Relaxed surfaces of Li2SrGeTe4 (I-42m)

Miller indices refer to the conventional cell with roughly a = 7.5 Å, c = 8.4 Å. A slab's termination, or an adsorbate's site, needn't be the most stable one. Unless it was free, the lattice is the bulk crystal's, which may come from another functional.

A (100) slab (3 Ge, 6 Li, 3 Sr and 12 Te atoms), relaxed in r2SCAN+rVV10:
24
Lattice="7.5045 0 0 0 8.5513 0 0 0 25.9159" pbc="T T F"
Te 6.264 2.518 7.54
Te 1.241 6.033 7.54
Ge 0 4.276 8.939
Li 4.175 2.629 9.295
Li 3.329 5.923 9.295
Sr 0 0 9.402
Te 1.64 2.937 10.509
Te 5.864 5.614 10.509
Te 5.301 1.477 11.519
Te 2.204 7.074 11.519
Ge 3.752 0 12.958
Li 0 2.319 12.958
Sr 3.752 4.276 12.958
Li 0 6.233 12.958
Te 2.204 1.477 14.397
Te 5.301 7.074 14.397
Te 5.864 2.937 15.407
Te 1.64 5.614 15.407
Sr 0 0 16.514
Li 3.329 2.629 16.62
Li 4.175 5.923 16.62
Ge 0 4.276 16.977
Te 1.241 2.518 18.376
Te 6.264 6.033 18.376

A (110) slab (3 Ge, 6 Li, 3 Sr and 12 Te atoms), relaxed in r2SCAN+rVV10:
24
Lattice="6.8147 0 0 -1.4495 6.6588 0 0 0 31.3195" pbc="T T F"
Te 1.228 1.244 8.286
Li 5.572 2.212 8.43
Te 4.344 0.305 10.073
Ge 0.111 0.103 10.305
Te -0.809 4.226 10.311
Sr 2.543 3.425 10.54
Te 0.949 1.149 12.533
Li 3.56 0.242 12.893
Li -0.733 3.393 12.991
Te 3.6 4.604 13.536
Sr 0.041 0.092 15.66
Te 3.463 1.009 15.66
Ge 2.66 3.466 15.66
Te 0.091 3.619 15.66
Te 3.6 4.604 17.783
Li -0.733 3.393 18.328
Li 3.56 0.242 18.426
Te 0.949 1.149 18.787
Sr 2.543 3.425 20.779
Ge 0.111 0.103 21.015
Te -0.809 4.226 21.008
Te 4.344 0.305 21.247
Li 5.572 2.212 22.89
Te 1.228 1.244 23.034

A (211) slab (4 Ge, 8 Li, 4 Sr and 16 Te atoms), relaxed in r2SCAN+rVV10 with the first 13 atoms held:
32
Lattice="6.8147 0 0 1.2331 11.3103 0 0 0 27.2095" pbc="T T F"
Te 0.915 7.473 11.629
Li 3.407 6.224 11.699
Te 6.108 11.167 12.078
Te 5.047 4.041 12.266
Sr 2.683 10.409 12.48
Li 0.725 3.284 13.261
Te 4.242 7.646 13.948
Ge 6.815 7.469 14.042
Li 4.857 0.344 14.823
Te 2.365 1.593 14.753
Te 0.743 5.286 15.202
Te 7.73 9.471 15.39
Sr 4.132 4.529 15.604
Te 6.807 7.803 7.608
Te 5.025 2.177 8.417
Ge 2.315 7.812 8.448
Te 3.36 5.566 8.752
Li 0.506 0.777 8.851
Te 3.456 9.947 9.107
Sr 6.779 4.922 9.481
Li 6.064 9.188 10.007
Ge 4.213 2.049 10.843
Te 1.624 2.228 10.875
Li 3.436 8.444 16.555
Ge 1.463 1.548 17.221
Te 5.679 1.794 17.27
Li 0.664 5.722 17.821
Te 5.05 6.796 18.298
Sr 6.483 9.853 18.339
Te 2.333 3.62 18.516
Te 3.216 10.611 18.455
Li 4.999 4.041 18.943

A (001) slab (3 Ge, 6 Li, 3 Sr and 12 Te atoms), relaxed in r2SCAN+rVV10:
24
Lattice="7.5045 0 0 0 7.5045 0 0 0 28.227" pbc="T T F"
Te 2.172 2.164 8.276
Te 5.332 5.341 8.276
Li 0 3.752 8.615
Ge 3.752 3.752 9.581
Sr 0 0 10.061
Te 5.272 2.311 11.16
Te 2.232 5.194 11.16
Li 3.752 0 11.721
Li 0 3.752 12.06
Te 1.532 1.517 12.689
Te 5.973 5.987 12.689
Ge 0 0 14.113
Sr 3.752 3.752 14.113
Te 5.973 1.517 15.538
Te 1.532 5.987 15.538
Li 0 3.752 16.167
Li 3.752 0 16.506
Te 2.232 2.311 17.067
Te 5.272 5.194 17.067
Sr 0 0 18.166
Ge 3.752 3.752 18.646
Li 0 3.752 19.612
Te 5.332 2.164 19.951
Te 2.172 5.341 19.951
